Relaxed structures from a DFT study of BH3 adsorbed on Ru(0001) precovered with 5.9 Cl per nm²

They can include metastable forms and reference structures, such as a clean host or a free molecule. Learned potentials proposed many of the starting structures, and made any amorphous part.

A slab (BCl6H3Ru64), relaxed in rev-vdW-DF2 with the first 32 atoms held:
74
Lattice="10.8425 0 0 -5.4212 9.3898 0 0 0 22.5" pbc="T T F"
Ru 0 1.565 6
Ru 2.711 1.565 6
Ru 5.421 1.565 6
Ru 8.132 1.565 6
Ru -1.355 3.912 6
Ru 1.355 3.912 6
Ru 4.066 3.912 6
Ru 6.777 3.912 6
Ru -2.711 6.26 6
Ru 0 6.26 6
Ru 2.711 6.26 6
Ru 5.421 6.26 6
Ru -4.066 8.607 6
Ru -1.355 8.607 6
Ru 1.355 8.607 6
Ru 4.066 8.607 6
Ru 1.355 0.783 8.138
Ru 4.066 0.783 8.138
Ru 6.777 0.783 8.138
Ru 9.487 0.783 8.138
Ru 0 3.13 8.138
Ru 2.711 3.13 8.138
Ru 5.421 3.13 8.138
Ru 8.132 3.13 8.138
Ru -1.355 5.477 8.138
Ru 1.355 5.477 8.138
Ru 4.066 5.477 8.138
Ru 6.777 5.477 8.138
Ru -2.711 7.825 8.138
Ru 0 7.825 8.138
Ru 2.711 7.825 8.138
Ru 5.421 7.825 8.138
Ru 2.719 6.258 10.247
Ru 0.004 1.567 10.27
Ru 2.716 1.57 10.263
Ru 5.423 1.551 10.269
Ru 8.131 1.563 10.273
Ru -1.352 3.909 10.269
Ru 1.365 3.908 10.269
Ru 4.065 3.923 10.277
Ru 6.787 3.913 10.279
Ru -2.712 6.257 10.278
Ru 0.007 6.267 10.268
Ru 5.426 6.252 10.283
Ru -4.062 8.598 10.272
Ru -1.348 8.611 10.27
Ru 1.366 8.599 10.273
Ru 4.064 8.597 10.275
Ru 1.341 0.779 12.313
Ru 4.031 0.811 12.328
Ru 6.777 0.789 12.324
Ru 9.502 0.755 12.319
Ru 0 3.144 12.322
Ru 2.715 3.097 12.328
Ru 5.44 3.12 12.307
Ru 8.143 3.117 12.347
Ru -1.341 5.458 12.32
Ru 1.335 5.458 12.332
Ru -2.665 7.829 12.324
Ru -0.032 7.842 12.324
Ru 5.423 7.839 12.322
Ru 4.088 5.467 12.359
Ru 6.763 5.502 12.358
Ru 2.702 7.862 12.358
B 2.684 6.263 13.813
H 1.597 5.649 14.178
H 3.737 5.645 14.218
H 2.669 7.514 14.19
Cl 10.777 0.01 14.278
Cl 6.681 2.218 14.279
Cl -1.063 3.959 14.324
Cl 3.179 1.914 14.381
Cl -1.296 7.673 14.367
Cl 6.612 5.741 14.652

A slab (BCl6H3Ru64), relaxed in rev-vdW-DF2 with the first 32 atoms held:
74
Lattice="10.8425 0 0 -5.4212 9.3898 0 0 0 22.5" pbc="T T F"
Ru 0 1.565 6
Ru 2.711 1.565 6
Ru 5.421 1.565 6
Ru 8.132 1.565 6
Ru -1.355 3.912 6
Ru 1.355 3.912 6
Ru 4.066 3.912 6
Ru 6.777 3.912 6
Ru -2.711 6.26 6
Ru 0 6.26 6
Ru 2.711 6.26 6
Ru 5.421 6.26 6
Ru -4.066 8.607 6
Ru -1.355 8.607 6
Ru 1.355 8.607 6
Ru 4.066 8.607 6
Ru 1.355 0.783 8.138
Ru 4.066 0.783 8.138
Ru 6.777 0.783 8.138
Ru 9.487 0.783 8.138
Ru 0 3.13 8.138
Ru 2.711 3.13 8.138
Ru 5.421 3.13 8.138
Ru 8.132 3.13 8.138
Ru -1.355 5.477 8.138
Ru 1.355 5.477 8.138
Ru 4.066 5.477 8.138
Ru 6.777 5.477 8.138
Ru -2.711 7.825 8.138
Ru 0 7.825 8.138
Ru 2.711 7.825 8.138
Ru 5.421 7.825 8.138
Ru -1.354 3.901 10.25
Ru -0.003 1.564 10.278
Ru 2.714 1.565 10.267
Ru 5.419 1.556 10.263
Ru 8.151 1.57 10.273
Ru 1.361 3.905 10.266
Ru 4.069 3.913 10.261
Ru 6.788 3.906 10.268
Ru -2.705 6.251 10.268
Ru -0.003 6.26 10.258
Ru 2.726 6.271 10.277
Ru 5.425 6.263 10.279
Ru -4.066 8.603 10.282
Ru -1.352 8.611 10.274
Ru 1.355 8.597 10.278
Ru 4.069 8.608 10.283
Ru 1.394 0.81 12.33
Ru 4.032 0.781 12.331
Ru 6.765 0.799 12.305
Ru 9.501 0.777 12.331
Ru 0.01 3.125 12.346
Ru 5.431 3.116 12.307
Ru 2.733 3.163 12.326
Ru 4.064 5.437 12.326
Ru -1.357 5.459 12.329
Ru 1.347 5.508 12.296
Ru 6.781 5.495 12.315
Ru -2.707 7.781 12.321
Ru -0.001 7.801 12.326
Ru 8.11 3.101 12.415
Ru 2.706 7.84 12.357
Ru 5.415 7.819 12.367
B -1.283 3.929 13.955
H -0.034 3.356 14.07
H -1.211 5.281 14.06
Cl 6.693 2.257 14.264
Cl -3.921 6.791 14.325
Cl 1.155 7.03 14.307
Cl 2.737 0.665 14.38
Cl 3.431 4.325 14.383
Cl 4.145 8.902 14.353
H -1.717 3.667 15.048

A slab (BCl6H3Ru64), relaxed in rev-vdW-DF2 with the first 32 atoms held:
74
Lattice="10.8425 0 0 -5.4212 9.3898 0 0 0 22.5" pbc="T T F"
Ru 0 1.565 6
Ru 2.711 1.565 6
Ru 5.421 1.565 6
Ru 8.132 1.565 6
Ru -1.355 3.912 6
Ru 1.355 3.912 6
Ru 4.066 3.912 6
Ru 6.777 3.912 6
Ru -2.711 6.26 6
Ru 0 6.26 6
Ru 2.711 6.26 6
Ru 5.421 6.26 6
Ru -4.066 8.607 6
Ru -1.355 8.607 6
Ru 1.355 8.607 6
Ru 4.066 8.607 6
Ru 1.355 0.783 8.138
Ru 4.066 0.783 8.138
Ru 6.777 0.783 8.138
Ru 9.487 0.783 8.138
Ru 0 3.13 8.138
Ru 2.711 3.13 8.138
Ru 5.421 3.13 8.138
Ru 8.132 3.13 8.138
Ru -1.355 5.477 8.138
Ru 1.355 5.477 8.138
Ru 4.066 5.477 8.138
Ru 6.777 5.477 8.138
Ru -2.711 7.825 8.138
Ru 0 7.825 8.138
Ru 2.711 7.825 8.138
Ru 5.421 7.825 8.138
Ru 2.715 6.252 10.238
Ru 0.004 1.557 10.275
Ru 2.714 1.565 10.279
Ru 5.425 1.558 10.276
Ru 8.136 1.579 10.298
Ru -1.359 3.905 10.283
Ru 1.372 3.914 10.268
Ru 4.058 3.912 10.267
Ru 6.785 3.904 10.278
Ru 0.003 6.247 10.273
Ru 5.425 6.247 10.276
Ru -2.707 6.25 10.261
Ru -4.063 8.613 10.267
Ru -1.351 8.613 10.269
Ru 1.366 8.598 10.267
Ru 4.063 8.598 10.267
Ru 6.769 0.731 12.321
Ru 9.498 0.73 12.324
Ru 1.363 0.782 12.339
Ru 4.061 0.786 12.35
Ru -0.014 3.141 12.311
Ru 2.712 3.116 12.319
Ru 5.436 3.142 12.308
Ru -1.37 5.501 12.333
Ru 6.8 5.498 12.328
Ru -2.711 7.805 12.302
Ru 0.007 7.848 12.302
Ru 2.711 7.835 12.341
Ru 5.421 7.848 12.307
Ru 8.133 3.143 12.434
Ru 1.326 5.449 12.352
Ru 4.093 5.452 12.352
B 2.709 6.236 13.808
H 1.623 5.614 14.188
H 3.795 5.614 14.187
H 2.707 7.461 14.204
Cl 2.721 1.783 14.322
Cl -2.689 6.439 14.3
Cl 0.226 9.167 14.327
Cl 5.196 9.152 14.332
Cl -1.043 3.192 14.431
Cl 6.431 3.257 14.436

A slab (BCl6H3Ru64), relaxed in rev-vdW-DF2 with the first 32 atoms held:
74
Lattice="10.8425 0 0 -5.4212 9.3898 0 0 0 22.5" pbc="T T F"
Ru 0 1.565 6
Ru 2.711 1.565 6
Ru 5.421 1.565 6
Ru 8.132 1.565 6
Ru -1.355 3.912 6
Ru 1.355 3.912 6
Ru 4.066 3.912 6
Ru 6.777 3.912 6
Ru -2.711 6.26 6
Ru 0 6.26 6
Ru 2.711 6.26 6
Ru 5.421 6.26 6
Ru -4.066 8.607 6
Ru -1.355 8.607 6
Ru 1.355 8.607 6
Ru 4.066 8.607 6
Ru 1.355 0.783 8.138
Ru 4.066 0.783 8.138
Ru 6.777 0.783 8.138
Ru 9.487 0.783 8.138
Ru 0 3.13 8.138
Ru 2.711 3.13 8.138
Ru 5.421 3.13 8.138
Ru 8.132 3.13 8.138
Ru -1.355 5.477 8.138
Ru 1.355 5.477 8.138
Ru 4.066 5.477 8.138
Ru 6.777 5.477 8.138
Ru -2.711 7.825 8.138
Ru 0 7.825 8.138
Ru 2.711 7.825 8.138
Ru 5.421 7.825 8.138
Ru 0.005 1.573 10.272
Ru 2.711 1.574 10.267
Ru 5.428 1.57 10.273
Ru 8.13 1.552 10.276
Ru -1.326 3.912 10.295
Ru 1.351 3.902 10.254
Ru 4.063 3.912 10.264
Ru 6.771 3.918 10.271
Ru -2.703 6.253 10.264
Ru -0.006 6.257 10.269
Ru 2.724 6.255 10.258
Ru 5.432 6.256 10.266
Ru -4.066 8.608 10.268
Ru -1.345 8.6 10.266
Ru 1.354 8.605 10.273
Ru 4.07 8.601 10.275
Ru 1.381 0.773 12.319
Ru 4.038 0.78 12.309
Ru 9.513 0.791 12.318
Ru 2.719 3.143 12.346
Ru 5.42 3.131 12.32
Ru 8.107 3.123 12.298
Ru -1.38 5.495 12.343
Ru 1.349 5.472 12.317
Ru 4.104 5.505 12.32
Ru 6.819 5.499 12.329
Ru -2.701 7.84 12.307
Ru 0.011 7.817 12.326
Ru 2.689 7.821 12.331
Ru 5.407 7.8 12.32
Ru 6.755 0.779 12.353
Ru -0.012 3.086 12.463
B 1.435 3.999 13.964
H 1.532 5.358 14.039
H 2.671 3.396 14.064
Cl 2.74 0.053 14.274
Cl 6.615 2.52 14.307
Cl 1.241 8.417 14.32
Cl -0.825 1.833 14.396
Cl -2.666 5.658 14.386
Cl 4.516 6.808 14.354
H 1.062 3.801 15.093

A slab (BCl6H3Ru64), relaxed in rev-vdW-DF2 with the first 32 atoms held:
74
Lattice="10.8425 0 0 -5.4212 9.3898 0 0 0 22.5" pbc="T T F"
Ru 0 1.565 6
Ru 2.711 1.565 6
Ru 5.421 1.565 6
Ru 8.132 1.565 6
Ru -1.355 3.912 6
Ru 1.355 3.912 6
Ru 4.066 3.912 6
Ru 6.777 3.912 6
Ru -2.711 6.26 6
Ru 0 6.26 6
Ru 2.711 6.26 6
Ru 5.421 6.26 6
Ru -4.066 8.607 6
Ru -1.355 8.607 6
Ru 1.355 8.607 6
Ru 4.066 8.607 6
Ru 1.355 0.783 8.138
Ru 4.066 0.783 8.138
Ru 6.777 0.783 8.138
Ru 9.487 0.783 8.138
Ru 0 3.13 8.138
Ru 2.711 3.13 8.138
Ru 5.421 3.13 8.138
Ru 8.132 3.13 8.138
Ru -1.355 5.477 8.138
Ru 1.355 5.477 8.138
Ru 4.066 5.477 8.138
Ru 6.777 5.477 8.138
Ru -2.711 7.825 8.138
Ru 0 7.825 8.138
Ru 2.711 7.825 8.138
Ru 5.421 7.825 8.138
Ru -1.346 3.913 10.247
Ru -0.003 1.568 10.279
Ru 2.714 1.557 10.27
Ru 5.425 1.565 10.259
Ru 8.147 1.558 10.271
Ru 1.352 3.905 10.275
Ru 4.075 3.908 10.262
Ru 6.782 3.918 10.271
Ru -2.702 6.248 10.28
Ru 0.001 6.259 10.276
Ru 2.724 6.264 10.275
Ru 5.433 6.261 10.277
Ru -4.074 8.604 10.274
Ru -1.351 8.604 10.266
Ru 1.36 8.608 10.268
Ru 4.074 8.613 10.284
Ru 1.369 0.786 12.326
Ru 4.064 0.775 12.316
Ru 6.757 0.815 12.324
Ru 9.503 0.757 12.349
Ru 2.714 3.146 12.311
Ru 5.439 3.103 12.322
Ru 8.124 3.127 12.332
Ru 4.065 5.444 12.317
Ru 1.376 5.464 12.312
Ru 6.761 5.498 12.335
Ru -2.691 7.837 12.311
Ru 0.031 7.819 12.329
Ru 2.679 7.838 12.329
Ru 0.033 3.111 12.356
Ru -1.348 5.525 12.361
Ru 5.412 7.784 12.351
B -1.332 3.94 13.815
H -0.25 3.317 14.188
H 8.463 3.339 14.226
H -1.323 5.2 14.184
Cl 2.721 0.01 14.267
Cl 2.794 4.513 14.296
Cl 5.95 1.914 14.373
Cl 6.001 6.472 14.392
Cl 1.293 7.592 14.366
Cl 9.726 0.378 14.62
